Relaxed structures from a DFT study of MeOH adsorbed on bare TiN(111), ending in Ti

They can include metastable forms and reference structures, such as a clean host or a free molecule. Learned potentials proposed many of the starting structures, and made any amorphous part.

A slab (CH4N36O13Ti48, net moment 9.3 μB), relaxed in r2SCAN+rVV10 with the first 48 atoms held:
102
Lattice="10.3475 0 0 -5.1737 8.9612 0 0 0 25" pbc="T T F"
O 1.725 0 5
O 6.898 0 5
O -0.862 1.494 5
O 4.311 1.494 5
O 1.725 2.987 5
O 6.898 2.987 5
O -0.862 4.481 5
O 4.311 4.481 5
O -3.449 5.974 5
O 1.725 5.974 5
O -0.862 7.468 5
O 4.311 7.468 5
Ti 3.449 0 5.95
Ti 8.623 0 5.95
Ti 0.862 1.494 5.95
Ti 6.036 1.494 5.95
Ti -1.725 2.987 5.95
Ti 3.449 2.987 5.95
Ti 0.862 4.481 5.95
Ti 6.036 4.481 5.95
Ti -1.725 5.974 5.95
Ti 3.449 5.974 5.95
Ti -4.311 7.468 5.95
Ti 0.862 7.468 5.95
N 0 0 7.17
N 5.174 0 7.17
N 2.587 1.494 7.17
N 7.761 1.494 7.17
N 0 2.987 7.17
N 5.174 2.987 7.17
N -2.587 4.481 7.17
N 2.587 4.481 7.17
N 0 5.974 7.17
N 5.174 5.974 7.17
N -2.587 7.468 7.17
N 2.587 7.468 7.17
Ti 1.725 0 8.389
Ti 6.898 0 8.389
Ti -0.862 1.494 8.389
Ti 4.311 1.494 8.389
Ti 1.725 2.987 8.389
Ti 6.898 2.987 8.389
Ti -0.862 4.481 8.389
Ti 4.311 4.481 8.389
Ti -3.449 5.974 8.389
Ti 1.725 5.974 8.389
Ti -0.862 7.468 8.389
Ti 4.311 7.468 8.389
N 3.45 0.001 9.63
N 8.628 0.002 9.631
N 0.863 1.494 9.63
N 6.038 1.497 9.627
N -1.723 2.991 9.628
N 3.451 2.99 9.628
N 0.864 4.483 9.627
N 6.038 4.486 9.629
N -1.725 5.98 9.63
N 3.452 5.978 9.63
N -4.309 7.472 9.633
N 0.865 7.471 9.628
Ti 5.175 -0.001 10.864
Ti 2.589 1.498 10.867
Ti 7.763 1.497 10.868
Ti -0.001 2.986 10.864
Ti 5.173 2.987 10.861
Ti -2.586 4.478 10.862
Ti 2.587 4.48 10.862
Ti 0.002 5.978 10.867
Ti 5.179 5.984 10.881
Ti -2.594 7.467 10.879
Ti 2.584 7.468 10.863
Ti 5.176 8.954 10.88
N 6.899 0.004 12.081
N -0.857 1.497 12.084
N 4.316 1.5 12.079
N 1.728 2.995 12.08
N 6.901 2.99 12.08
N -0.86 4.482 12.078
N 4.314 4.483 12.078
N -3.447 5.984 12.096
N 1.725 5.979 12.079
N -0.862 7.475 12.081
N 4.319 7.475 12.1
N -3.45 8.96 12.096
Ti 3.46 0.02 13.203
Ti 8.615 0.017 13.206
Ti 0.877 1.513 13.204
Ti 6.044 1.504 13.209
Ti -1.719 2.994 13.213
Ti 3.455 2.996 13.212
Ti 0.866 4.494 13.208
Ti 6.041 4.484 13.194
Ti -1.706 5.977 13.199
Ti 3.449 5.976 13.194
Ti 0.862 7.476 13.212
Ti -4.305 7.474 13.303
O 5.897 7.435 15.462
H 5.487 6.563 15.607
H -3.082 8.705 16.282
H -2.655 6.983 16.439
C -3.469 7.709 16.486
H -3.956 7.686 17.461

A slab (CH4N36O13Ti48, net moment 6 μB), relaxed in r2SCAN+rVV10 with the first 48 atoms held:
102
Lattice="10.3475 0 0 -5.1737 8.9612 0 0 0 25" pbc="T T F"
O 1.725 0 5
O 6.898 0 5
O -0.862 1.494 5
O 4.311 1.494 5
O 1.725 2.987 5
O 6.898 2.987 5
O -0.862 4.481 5
O 4.311 4.481 5
O -3.449 5.974 5
O 1.725 5.974 5
O -0.862 7.468 5
O 4.311 7.468 5
Ti 3.449 0 5.95
Ti 8.623 0 5.95
Ti 0.862 1.494 5.95
Ti 6.036 1.494 5.95
Ti -1.725 2.987 5.95
Ti 3.449 2.987 5.95
Ti 0.862 4.481 5.95
Ti 6.036 4.481 5.95
Ti -1.725 5.974 5.95
Ti 3.449 5.974 5.95
Ti -4.311 7.468 5.95
Ti 0.862 7.468 5.95
N 0 0 7.17
N 5.174 0 7.17
N 2.587 1.494 7.17
N 7.761 1.494 7.17
N 0 2.987 7.17
N 5.174 2.987 7.17
N -2.587 4.481 7.17
N 2.587 4.481 7.17
N 0 5.974 7.17
N 5.174 5.974 7.17
N -2.587 7.468 7.17
N 2.587 7.468 7.17
Ti 1.725 0 8.389
Ti 6.898 0 8.389
Ti -0.862 1.494 8.389
Ti 4.311 1.494 8.389
Ti 1.725 2.987 8.389
Ti 6.898 2.987 8.389
Ti -0.862 4.481 8.389
Ti 4.311 4.481 8.389
Ti -3.449 5.974 8.389
Ti 1.725 5.974 8.389
Ti -0.862 7.468 8.389
Ti 4.311 7.468 8.389
N 3.45 0.002 9.626
N 8.626 0.003 9.627
N 0.863 1.496 9.627
N 6.037 1.496 9.628
N -1.724 2.992 9.629
N 3.451 2.991 9.626
N 0.864 4.484 9.628
N 6.037 4.487 9.629
N -1.724 5.979 9.625
N 3.455 5.977 9.631
N -4.311 7.47 9.63
N 0.865 7.471 9.627
Ti 5.171 0.002 10.873
Ti 2.588 1.491 10.867
Ti 7.761 1.496 10.867
Ti 0 2.989 10.864
Ti 5.178 2.992 10.859
Ti -2.584 4.481 10.87
Ti 2.587 4.49 10.87
Ti -0.005 5.975 10.867
Ti 5.176 5.978 10.876
Ti -2.593 7.47 10.86
Ti 2.588 7.463 10.861
Ti -5.166 8.956 10.875
N 1.737 0.016 12.08
N 6.9 0.008 12.078
N -0.861 1.506 12.082
N 4.318 1.505 12.072
N 1.723 2.992 12.08
N 6.905 2.976 12.076
N -0.849 4.478 12.082
N 4.312 4.48 12.097
N -3.449 5.985 12.102
N 1.717 5.98 12.073
N -0.856 7.472 12.082
N 4.303 7.473 12.098
Ti 8.622 0.026 13.2
Ti 0.854 1.503 13.205
Ti 6.024 1.51 13.206
Ti -1.732 3.02 13.209
Ti 3.444 2.962 13.193
Ti 0.879 4.501 13.206
Ti 6.038 4.481 13.213
Ti -1.718 6 13.199
Ti 3.47 5.991 13.221
Ti -4.289 7.488 13.238
Ti 0.903 7.47 13.201
Ti -1.73 8.941 13.202
O 5.16 5.912 14.473
C -2.528 7.494 14.832
H -2.092 6.556 15.268
H -1.918 8.299 15.303
H 5.118 5.888 15.433
H -3.497 7.6 15.359

A slab (CH4N36O13Ti48, net moment 7.5 μB), relaxed in r2SCAN+rVV10 with the first 48 atoms held:
102
Lattice="10.3475 0 0 -5.1737 8.9612 0 0 0 25" pbc="T T F"
O 1.725 0 5
O 6.898 0 5
O -0.862 1.494 5
O 4.311 1.494 5
O 1.725 2.987 5
O 6.898 2.987 5
O -0.862 4.481 5
O 4.311 4.481 5
O -3.449 5.974 5
O 1.725 5.974 5
O -0.862 7.468 5
O 4.311 7.468 5
Ti 3.449 0 5.95
Ti 8.623 0 5.95
Ti 0.862 1.494 5.95
Ti 6.036 1.494 5.95
Ti -1.725 2.987 5.95
Ti 3.449 2.987 5.95
Ti 0.862 4.481 5.95
Ti 6.036 4.481 5.95
Ti -1.725 5.974 5.95
Ti 3.449 5.974 5.95
Ti -4.311 7.468 5.95
Ti 0.862 7.468 5.95
N 0 0 7.17
N 5.174 0 7.17
N 2.587 1.494 7.17
N 7.761 1.494 7.17
N 0 2.987 7.17
N 5.174 2.987 7.17
N -2.587 4.481 7.17
N 2.587 4.481 7.17
N 0 5.974 7.17
N 5.174 5.974 7.17
N -2.587 7.468 7.17
N 2.587 7.468 7.17
Ti 1.725 0 8.389
Ti 6.898 0 8.389
Ti -0.862 1.494 8.389
Ti 4.311 1.494 8.389
Ti 1.725 2.987 8.389
Ti 6.898 2.987 8.389
Ti -0.862 4.481 8.389
Ti 4.311 4.481 8.389
Ti -3.449 5.974 8.389
Ti 1.725 5.974 8.389
Ti -0.862 7.468 8.389
Ti 4.311 7.468 8.389
N 3.452 0.006 9.633
N 8.627 0.005 9.63
N 0.865 1.494 9.631
N 6.039 1.499 9.631
N -1.722 2.988 9.632
N 3.452 2.988 9.63
N 0.865 4.481 9.626
N 6.038 4.485 9.632
N -1.728 5.977 9.627
N 3.451 5.978 9.63
N -4.31 7.47 9.632
N 0.864 7.474 9.625
Ti 5.175 0.001 10.869
Ti 2.59 1.495 10.869
Ti 7.763 1.493 10.869
Ti 0.001 2.988 10.869
Ti 5.173 2.991 10.874
Ti 2.586 4.476 10.861
Ti 7.758 4.478 10.864
Ti 0.006 5.976 10.853
Ti 5.181 5.975 10.868
Ti -2.59 7.472 10.866
Ti 2.586 7.474 10.859
Ti 5.173 8.959 10.875
N 6.902 0.008 12.095
N -0.861 1.498 12.088
N 4.312 1.499 12.09
N 1.727 2.989 12.095
N 6.904 2.998 12.092
N -0.859 4.482 12.072
N 4.314 4.489 12.077
N -3.438 5.979 12.113
N 1.719 5.979 12.068
N -0.859 7.476 12.071
N 4.314 7.468 12.08
N -3.444 8.96 12.092
Ti 3.46 0.002 13.211
Ti 8.638 0 13.215
Ti 0.867 1.487 13.213
Ti 6.042 1.519 13.213
Ti -1.712 3.003 13.211
Ti 3.464 3.01 13.215
Ti 0.862 4.498 13.209
Ti 6.027 4.494 13.24
Ti -1.675 5.985 13.179
Ti 3.433 5.984 13.172
Ti 0.861 7.471 13.209
Ti 6.032 7.473 13.245
O 6.285 5.979 14.967
H 5.333 5.942 15.226
H -2.174 5.997 15.819
C -3.21 5.967 16.161
H 6.951 5.044 16.707
H -3.433 6.854 16.751

A slab (CH4N36O13Ti48, net moment 7.3 μB), relaxed in r2SCAN+rVV10 with the first 48 atoms held:
102
Lattice="10.3475 0 0 -5.1737 8.9612 0 0 0 25" pbc="T T F"
O 1.725 0 5
O 6.898 0 5
O -0.862 1.494 5
O 4.311 1.494 5
O 1.725 2.987 5
O 6.898 2.987 5
O -0.862 4.481 5
O 4.311 4.481 5
O -3.449 5.974 5
O 1.725 5.974 5
O -0.862 7.468 5
O 4.311 7.468 5
Ti 3.449 0 5.95
Ti 8.623 0 5.95
Ti 0.862 1.494 5.95
Ti 6.036 1.494 5.95
Ti -1.725 2.987 5.95
Ti 3.449 2.987 5.95
Ti 0.862 4.481 5.95
Ti 6.036 4.481 5.95
Ti -1.725 5.974 5.95
Ti 3.449 5.974 5.95
Ti -4.311 7.468 5.95
Ti 0.862 7.468 5.95
N 0 0 7.17
N 5.174 0 7.17
N 2.587 1.494 7.17
N 7.761 1.494 7.17
N 0 2.987 7.17
N 5.174 2.987 7.17
N -2.587 4.481 7.17
N 2.587 4.481 7.17
N 0 5.974 7.17
N 5.174 5.974 7.17
N -2.587 7.468 7.17
N 2.587 7.468 7.17
Ti 1.725 0 8.389
Ti 6.898 0 8.389
Ti -0.862 1.494 8.389
Ti 4.311 1.494 8.389
Ti 1.725 2.987 8.389
Ti 6.898 2.987 8.389
Ti -0.862 4.481 8.389
Ti 4.311 4.481 8.389
Ti -3.449 5.974 8.389
Ti 1.725 5.974 8.389
Ti -0.862 7.468 8.389
Ti 4.311 7.468 8.389
N 3.453 0 9.632
N 8.629 0.005 9.628
N 0.867 1.494 9.632
N 6.037 1.501 9.628
N -1.721 2.994 9.627
N 3.447 2.991 9.63
N 0.864 4.484 9.631
N 6.034 4.484 9.632
N -1.722 5.977 9.631
N 3.447 5.977 9.632
N -4.308 7.468 9.63
N 0.867 7.476 9.631
Ti 5.183 0.009 10.866
Ti 2.59 1.49 10.867
Ti 7.764 1.498 10.864
Ti 0.013 2.984 10.866
Ti 5.165 2.991 10.871
Ti 2.579 4.48 10.874
Ti 7.752 4.49 10.866
Ti 0.004 5.981 10.855
Ti 5.169 5.975 10.867
Ti -2.583 7.461 10.874
Ti 2.59 7.48 10.866
Ti -5.166 8.956 10.871
N -0.861 4.483 12.035
N 6.918 0.034 12.069
N -0.852 1.496 12.077
N 4.311 1.502 12.098
N 1.718 2.994 12.094
N 6.896 2.998 12.077
N 4.304 4.485 12.086
N -3.439 5.972 12.094
N 1.723 5.977 12.091
N -0.859 7.468 12.091
N 4.319 7.471 12.098
N -3.442 8.957 12.086
Ti 8.63 0.025 13.204
Ti 0.883 1.491 13.199
Ti 6.055 1.512 13.204
Ti -1.719 2.996 13.225
Ti 3.423 3.006 13.212
Ti 6.024 4.497 13.199
Ti 3.446 5.978 13.208
Ti -4.281 7.455 13.212
Ti 0.874 7.487 13.178
Ti -1.72 8.96 13.208
Ti 0.802 4.508 13.274
Ti -1.671 5.935 13.275
H 0.122 6.186 14.205
O -0.959 4.308 14.562
C -0.95 4.31 15.995
H -0.436 5.208 16.345
H -0.426 3.421 16.351
H -1.978 4.304 16.36

A slab (CH4N36O13Ti48, net moment 5.3 μB), relaxed in rev-vdW-DF2 with the first 48 atoms held:
102
Lattice="10.362 0 0 -5.181 8.9737 0 0 0 25.035" pbc="T T F"
O 1.727 0 5.007
O 6.908 0 5.007
O -0.863 1.496 5.007
O 4.317 1.496 5.007
O 1.727 2.991 5.007
O 6.908 2.991 5.007
O -0.863 4.487 5.007
O 4.317 4.487 5.007
O -3.454 5.982 5.007
O 1.727 5.982 5.007
O -0.863 7.479 5.007
O 4.317 7.479 5.007
Ti 3.454 0 5.958
Ti 8.635 0 5.958
Ti 0.863 1.496 5.958
Ti 6.045 1.496 5.958
Ti -1.727 2.991 5.958
Ti 3.454 2.991 5.958
Ti 0.863 4.487 5.958
Ti 6.045 4.487 5.958
Ti -1.727 5.982 5.958
Ti 3.454 5.982 5.958
Ti -4.317 7.479 5.958
Ti 0.863 7.479 5.958
N 0 0 7.18
N 5.181 0 7.18
N 2.591 1.496 7.18
N 7.772 1.496 7.18
N 0 2.991 7.18
N 5.181 2.991 7.18
N -2.591 4.487 7.18
N 2.591 4.487 7.18
N 0 5.982 7.18
N 5.181 5.982 7.18
N -2.591 7.479 7.18
N 2.591 7.479 7.18
Ti 1.727 0 8.401
Ti 6.908 0 8.401
Ti -0.863 1.496 8.401
Ti 4.317 1.496 8.401
Ti 1.727 2.991 8.401
Ti 6.908 2.991 8.401
Ti -0.863 4.487 8.401
Ti 4.317 4.487 8.401
Ti -3.454 5.982 8.401
Ti 1.727 5.982 8.401
Ti -0.863 7.479 8.401
Ti 4.317 7.479 8.401
N 3.457 0.005 9.643
N 8.64 0.005 9.641
N 0.866 1.496 9.642
N 6.047 1.502 9.642
N -1.724 2.992 9.643
N 3.458 2.992 9.641
N 0.866 4.488 9.637
N 6.046 4.491 9.644
N -1.73 5.986 9.639
N 3.456 5.986 9.64
N -4.316 7.48 9.644
N 0.866 7.484 9.637
Ti 5.182 0.003 10.881
Ti 2.595 1.497 10.883
Ti 7.776 1.496 10.883
Ti 0.002 2.991 10.882
Ti 5.182 2.996 10.887
Ti 2.589 4.482 10.872
Ti 7.769 4.483 10.879
Ti 0.004 5.984 10.867
Ti 5.187 5.984 10.883
Ti -2.593 7.485 10.881
Ti 2.59 7.485 10.871
Ti -5.18 8.971 10.888
N 6.911 0.008 12.116
N -0.86 1.497 12.117
N 4.321 1.503 12.117
N 1.73 2.992 12.117
N 6.914 3.001 12.118
N -0.859 4.486 12.098
N 4.32 4.497 12.104
N -3.443 5.987 12.134
N 1.717 5.987 12.094
N -0.859 7.489 12.097
N 4.32 7.478 12.106
N -3.448 8.973 12.118
Ti 3.467 0.005 13.219
Ti 0.873 1.491 13.217
Ti 6.055 1.518 13.217
Ti -1.713 3.003 13.218
Ti 3.464 3.015 13.222
Ti 0.865 4.497 13.215
Ti -1.678 5.991 13.188
Ti 3.428 5.991 13.175
Ti 0.864 7.486 13.215
Ti 3.463 8.969 13.222
Ti 6.037 4.501 13.253
Ti 6.04 7.48 13.256
O 6.212 5.988 14.998
H 5.247 5.967 15.257
H -2.253 5.976 15.858
C -3.296 5.983 16.203
H 6.853 5.07 16.774
H -3.5 6.895 16.777

A slab (CH4N36O13Ti48, net moment 5 μB), relaxed in vdW-DF2 with the first 48 atoms held:
102
Lattice="10.6041 0 0 -5.3021 9.1834 0 0 0 25.62" pbc="T T F"
O 1.768 0 5.124
O 7.069 0 5.124
O -0.883 1.531 5.124
O 4.418 1.531 5.124
O 1.768 3.061 5.124
O 7.069 3.061 5.124
O -0.883 4.592 5.124
O 4.418 4.592 5.124
O -3.535 6.122 5.124
O 1.768 6.122 5.124
O -0.883 7.653 5.124
O 4.418 7.653 5.124
Ti 3.534 0 6.098
Ti 8.837 0 6.098
Ti 0.883 1.531 6.098
Ti 6.186 1.531 6.098
Ti -1.768 3.061 6.098
Ti 3.534 3.061 6.098
Ti 0.883 4.592 6.098
Ti 6.186 4.592 6.098
Ti -1.768 6.122 6.098
Ti 3.534 6.122 6.098
Ti -4.418 7.653 6.098
Ti 0.883 7.653 6.098
N 0 0 7.348
N 5.302 0 7.348
N 2.651 1.531 7.348
N 7.953 1.531 7.348
N 0 3.061 7.348
N 5.302 3.061 7.348
N -2.651 4.592 7.348
N 2.651 4.592 7.348
N 0 6.122 7.348
N 5.302 6.122 7.348
N -2.651 7.653 7.348
N 2.651 7.653 7.348
Ti 1.768 0 8.597
Ti 7.069 0 8.597
Ti -0.883 1.531 8.597
Ti 4.418 1.531 8.597
Ti 1.768 3.061 8.597
Ti 7.069 3.061 8.597
Ti -0.883 4.592 8.597
Ti 4.418 4.592 8.597
Ti -3.535 6.122 8.597
Ti 1.768 6.122 8.597
Ti -0.883 7.653 8.597
Ti 4.418 7.653 8.597
N 3.537 0.004 9.865
N 8.841 0.006 9.863
N 0.885 1.53 9.864
N 6.188 1.537 9.863
N -1.765 3.063 9.865
N 3.538 3.061 9.863
N 0.886 4.591 9.858
N 6.187 4.596 9.868
N -1.77 6.125 9.86
N 3.538 6.125 9.861
N -4.417 7.654 9.868
N 0.886 7.659 9.857
Ti 5.303 0.002 11.132
Ti 2.656 1.532 11.134
Ti 7.958 1.529 11.133
Ti 0.001 3.06 11.133
Ti 5.302 3.068 11.141
Ti 2.649 4.584 11.119
Ti 7.947 4.588 11.133
Ti 0.009 6.123 11.115
Ti 5.312 6.123 11.141
Ti -2.657 7.658 11.134
Ti 2.65 7.661 11.118
Ti 5.301 9.177 11.142
N 1.773 -0.001 12.398
N 7.071 0.009 12.397
N -0.881 1.531 12.398
N 4.421 1.537 12.399
N 1.769 3.059 12.397
N 7.075 3.069 12.398
N -0.878 4.588 12.376
N 4.421 4.601 12.388
N -3.525 6.126 12.428
N 1.756 6.125 12.372
N -0.878 7.664 12.376
N 4.421 7.651 12.39
Ti 3.548 0.002 13.529
Ti 0.892 1.522 13.523
Ti 6.194 1.555 13.524
Ti -1.754 3.074 13.528
Ti 3.544 3.084 13.53
Ti 0.886 4.598 13.524
Ti -1.707 6.13 13.487
Ti 3.494 6.13 13.472
Ti 0.885 7.663 13.524
Ti 3.543 9.177 13.53
Ti 6.181 4.595 13.575
Ti -4.42 7.664 13.576
O 6.243 6.129 15.39
H 5.29 6.11 15.654
H -2.485 6.172 16.314
C -3.52 6.129 16.643
H 6.884 5.205 17.181
H -3.781 7.013 17.221

A slab (CH4N36O13Ti48, net moment 6.4 μB), relaxed in RPBE with the first 48 atoms held:
102
Lattice="10.4686 0 0 -5.2343 9.066 0 0 0 25.2925" pbc="T T F"
O 1.745 0 5.059
O 6.979 0 5.059
O -0.872 1.512 5.059
O 4.361 1.512 5.059
O 1.745 3.022 5.059
O 6.979 3.022 5.059
O -0.872 4.533 5.059
O 4.361 4.533 5.059
O -3.489 6.044 5.059
O 1.745 6.044 5.059
O -0.872 7.555 5.059
O 4.361 7.555 5.059
Ti 3.489 0 6.02
Ti 8.724 0 6.02
Ti 0.872 1.512 6.02
Ti 6.107 1.512 6.02
Ti -1.745 3.022 6.02
Ti 3.489 3.022 6.02
Ti 0.872 4.533 6.02
Ti 6.107 4.533 6.02
Ti -1.745 6.044 6.02
Ti 3.489 6.044 6.02
Ti -4.361 7.555 6.02
Ti 0.872 7.555 6.02
N 0 0 7.254
N 5.234 0 7.254
N 2.617 1.512 7.254
N 7.852 1.512 7.254
N 0 3.022 7.254
N 5.234 3.022 7.254
N -2.617 4.533 7.254
N 2.617 4.533 7.254
N 0 6.044 7.254
N 5.234 6.044 7.254
N -2.617 7.555 7.254
N 2.617 7.555 7.254
Ti 1.745 0 8.487
Ti 6.979 0 8.487
Ti -0.872 1.512 8.487
Ti 4.361 1.512 8.487
Ti 1.745 3.022 8.487
Ti 6.979 3.022 8.487
Ti -0.872 4.533 8.487
Ti 4.361 4.533 8.487
Ti -3.489 6.044 8.487
Ti 1.745 6.044 8.487
Ti -0.872 7.555 8.487
Ti 4.361 7.555 8.487
N 3.492 0.004 9.743
N 8.729 0.007 9.74
N 0.874 1.512 9.741
N 6.109 1.517 9.741
N -1.743 3.024 9.742
N 3.493 3.022 9.74
N 0.876 4.534 9.736
N 6.108 4.538 9.744
N -1.747 6.047 9.737
N 3.493 6.047 9.739
N -4.36 7.557 9.744
N 0.875 7.561 9.735
Ti 5.235 0.002 10.994
Ti 2.621 1.512 10.995
Ti 7.854 1.512 10.995
Ti 0 3.023 10.994
Ti 5.235 3.028 11.002
Ti 2.616 4.527 10.983
Ti 7.846 4.532 10.993
Ti 0.008 6.046 10.978
Ti 5.244 6.045 10.998
Ti -2.622 7.559 10.995
Ti 2.617 7.562 10.982
Ti 5.234 9.063 11.002
N 6.982 0.01 12.239
N -0.869 1.513 12.24
N 4.365 1.518 12.24
N 1.748 3.022 12.239
N 6.984 3.033 12.243
N -0.866 4.532 12.22
N 4.365 4.542 12.229
N 1.737 6.049 12.215
N -0.866 7.566 12.219
N 4.365 7.556 12.231
N -3.485 9.065 12.243
N -3.48 6.049 12.277
Ti 0.877 4.544 13.348
Ti -1.687 6.053 13.313
Ti 3.462 6.054 13.302
Ti 0.876 7.564 13.348
Ti 3.503 0.005 13.351
Ti 8.732 -0.001 13.354
Ti 0.88 1.509 13.351
Ti 6.114 1.532 13.351
Ti -1.731 3.035 13.35
Ti 3.498 3.043 13.355
Ti 6.098 4.542 13.389
Ti -4.367 7.565 13.392
O 6.22 6.061 15.27
H 5.258 6.035 15.493
H -2.4 6.118 16.225
C -3.454 6.07 16.52
H 6.816 5.143 17.072
H -3.725 6.958 17.104

A slab (CH4N36O13Ti48, net moment 2.9 μB), relaxed in rev-vdW-DF2 with the first 48 atoms held:
102
Lattice="10.362 0 0 -5.181 8.9737 0 0 0 25.035" pbc="T T F"
O 1.727 0 5.007
O 6.908 0 5.007
O -0.863 1.496 5.007
O 4.317 1.496 5.007
O 1.727 2.991 5.007
O 6.908 2.991 5.007
O -0.863 4.487 5.007
O 4.317 4.487 5.007
O -3.454 5.982 5.007
O 1.727 5.982 5.007
O -0.863 7.479 5.007
O 4.317 7.479 5.007
Ti 3.454 0 5.958
Ti 8.635 0 5.958
Ti 0.863 1.496 5.958
Ti 6.045 1.496 5.958
Ti -1.727 2.991 5.958
Ti 3.454 2.991 5.958
Ti 0.863 4.487 5.958
Ti 6.045 4.487 5.958
Ti -1.727 5.982 5.958
Ti 3.454 5.982 5.958
Ti -4.317 7.479 5.958
Ti 0.863 7.479 5.958
N 0 0 7.18
N 5.181 0 7.18
N 2.591 1.496 7.18
N 7.772 1.496 7.18
N 0 2.991 7.18
N 5.181 2.991 7.18
N -2.591 4.487 7.18
N 2.591 4.487 7.18
N 0 5.982 7.18
N 5.181 5.982 7.18
N -2.591 7.479 7.18
N 2.591 7.479 7.18
Ti 1.727 0 8.401
Ti 6.908 0 8.401
Ti -0.863 1.496 8.401
Ti 4.317 1.496 8.401
Ti 1.727 2.991 8.401
Ti 6.908 2.991 8.401
Ti -0.863 4.487 8.401
Ti 4.317 4.487 8.401
Ti -3.454 5.982 8.401
Ti 1.727 5.982 8.401
Ti -0.863 7.479 8.401
Ti 4.317 7.479 8.401
N 3.455 0.002 9.638
N 8.638 0.001 9.638
N 0.864 1.496 9.638
N 6.046 1.498 9.639
N -1.726 2.996 9.64
N 3.456 2.995 9.639
N 0.864 4.49 9.64
N 6.046 4.493 9.641
N -1.726 5.986 9.636
N 3.459 5.985 9.643
N -4.318 7.48 9.642
N 0.865 7.48 9.638
Ti 5.18 0.002 10.884
Ti 2.593 1.498 10.878
Ti 7.774 1.494 10.877
Ti 0.002 2.99 10.878
Ti 5.189 2.997 10.875
Ti -2.588 4.488 10.882
Ti 2.589 4.493 10.882
Ti -0.007 5.982 10.879
Ti 5.18 5.985 10.888
Ti -2.597 7.481 10.87
Ti 2.588 7.475 10.874
Ti -5.177 8.97 10.884
N 1.732 0.016 12.104
N 6.907 0.007 12.106
N -0.862 1.504 12.111
N 4.325 1.505 12.1
N 1.727 2.995 12.106
N 6.917 2.982 12.106
N -0.853 4.481 12.111
N 4.315 4.482 12.119
N -3.45 5.988 12.115
N 1.719 5.984 12.105
N -0.855 7.482 12.103
N 4.31 7.489 12.118
Ti 8.63 0.023 13.202
Ti 0.856 1.506 13.209
Ti 6.035 1.51 13.212
Ti -1.733 3.015 13.211
Ti 3.446 2.963 13.202
Ti 0.876 4.498 13.212
Ti 6.04 4.499 13.228
Ti -1.723 6.016 13.209
Ti 3.486 6.003 13.235
Ti 0.901 7.478 13.206
Ti -1.739 8.946 13.208
Ti -4.288 7.473 13.25
O 5.147 5.899 14.515
C -2.533 7.512 14.848
H -2.09 6.573 15.295
H -1.933 8.337 15.321
H -3.519 7.616 15.365
H 5.114 5.877 15.485

A slab (CH4N36O13Ti48, net moment 2.5 μB), relaxed in vdW-DF2 with the first 48 atoms held:
102
Lattice="10.6041 0 0 -5.3021 9.1834 0 0 0 25.62" pbc="T T F"
O 1.768 0 5.124
O 7.069 0 5.124
O -0.883 1.531 5.124
O 4.418 1.531 5.124
O 1.768 3.061 5.124
O 7.069 3.061 5.124
O -0.883 4.592 5.124
O 4.418 4.592 5.124
O -3.535 6.122 5.124
O 1.768 6.122 5.124
O -0.883 7.653 5.124
O 4.418 7.653 5.124
Ti 3.534 0 6.098
Ti 8.837 0 6.098
Ti 0.883 1.531 6.098
Ti 6.186 1.531 6.098
Ti -1.768 3.061 6.098
Ti 3.534 3.061 6.098
Ti 0.883 4.592 6.098
Ti 6.186 4.592 6.098
Ti -1.768 6.122 6.098
Ti 3.534 6.122 6.098
Ti -4.418 7.653 6.098
Ti 0.883 7.653 6.098
N 0 0 7.348
N 5.302 0 7.348
N 2.651 1.531 7.348
N 7.953 1.531 7.348
N 0 3.061 7.348
N 5.302 3.061 7.348
N -2.651 4.592 7.348
N 2.651 4.592 7.348
N 0 6.122 7.348
N 5.302 6.122 7.348
N -2.651 7.653 7.348
N 2.651 7.653 7.348
Ti 1.768 0 8.597
Ti 7.069 0 8.597
Ti -0.883 1.531 8.597
Ti 4.418 1.531 8.597
Ti 1.768 3.061 8.597
Ti 7.069 3.061 8.597
Ti -0.883 4.592 8.597
Ti 4.418 4.592 8.597
Ti -3.535 6.122 8.597
Ti 1.768 6.122 8.597
Ti -0.883 7.653 8.597
Ti 4.418 7.653 8.597
N 3.535 -0.001 9.861
N 8.84 0.001 9.859
N 0.883 1.531 9.859
N 6.186 1.532 9.86
N -1.767 3.066 9.861
N 3.536 3.063 9.859
N 0.884 4.595 9.861
N 6.186 4.597 9.864
N -1.768 6.126 9.86
N 3.541 6.124 9.865
N -4.418 7.653 9.866
N 0.886 7.655 9.859
Ti 5.299 0 11.136
Ti 2.651 1.527 11.129
Ti 7.954 1.53 11.128
Ti 0.001 3.061 11.127
Ti 5.308 3.065 11.123
Ti -2.651 4.594 11.131
Ti 2.65 4.597 11.131
Ti -0.009 6.123 11.132
Ti 5.302 6.123 11.148
Ti 2.652 7.649 11.121
Ti -2.658 7.654 11.126
Ti -5.296 9.176 11.135
N 1.776 0.018 12.39
N 7.069 0.006 12.385
N -0.884 1.539 12.389
N 4.425 1.539 12.379
N 7.078 3.048 12.383
N 1.766 3.065 12.385
N -0.874 4.585 12.39
N 4.415 4.587 12.403
N -3.533 6.128 12.411
N 1.756 6.123 12.38
N -0.877 7.656 12.395
N 4.409 7.659 12.405
Ti 8.831 0.024 13.507
Ti 0.87 1.545 13.514
Ti 6.174 1.546 13.52
Ti 3.523 3.029 13.505
Ti -1.776 3.088 13.517
Ti 0.897 4.603 13.52
Ti 6.185 4.58 13.541
Ti -1.756 6.143 13.52
Ti 3.544 6.14 13.548
Ti 0.932 7.653 13.511
Ti -1.774 9.164 13.524
Ti -4.396 7.67 13.561
O 5.266 6.038 14.83
C -2.584 7.687 15.218
H -2.134 6.755 15.638
H -3.557 7.771 15.736
H -1.987 8.501 15.68
H 5.23 6.02 15.798
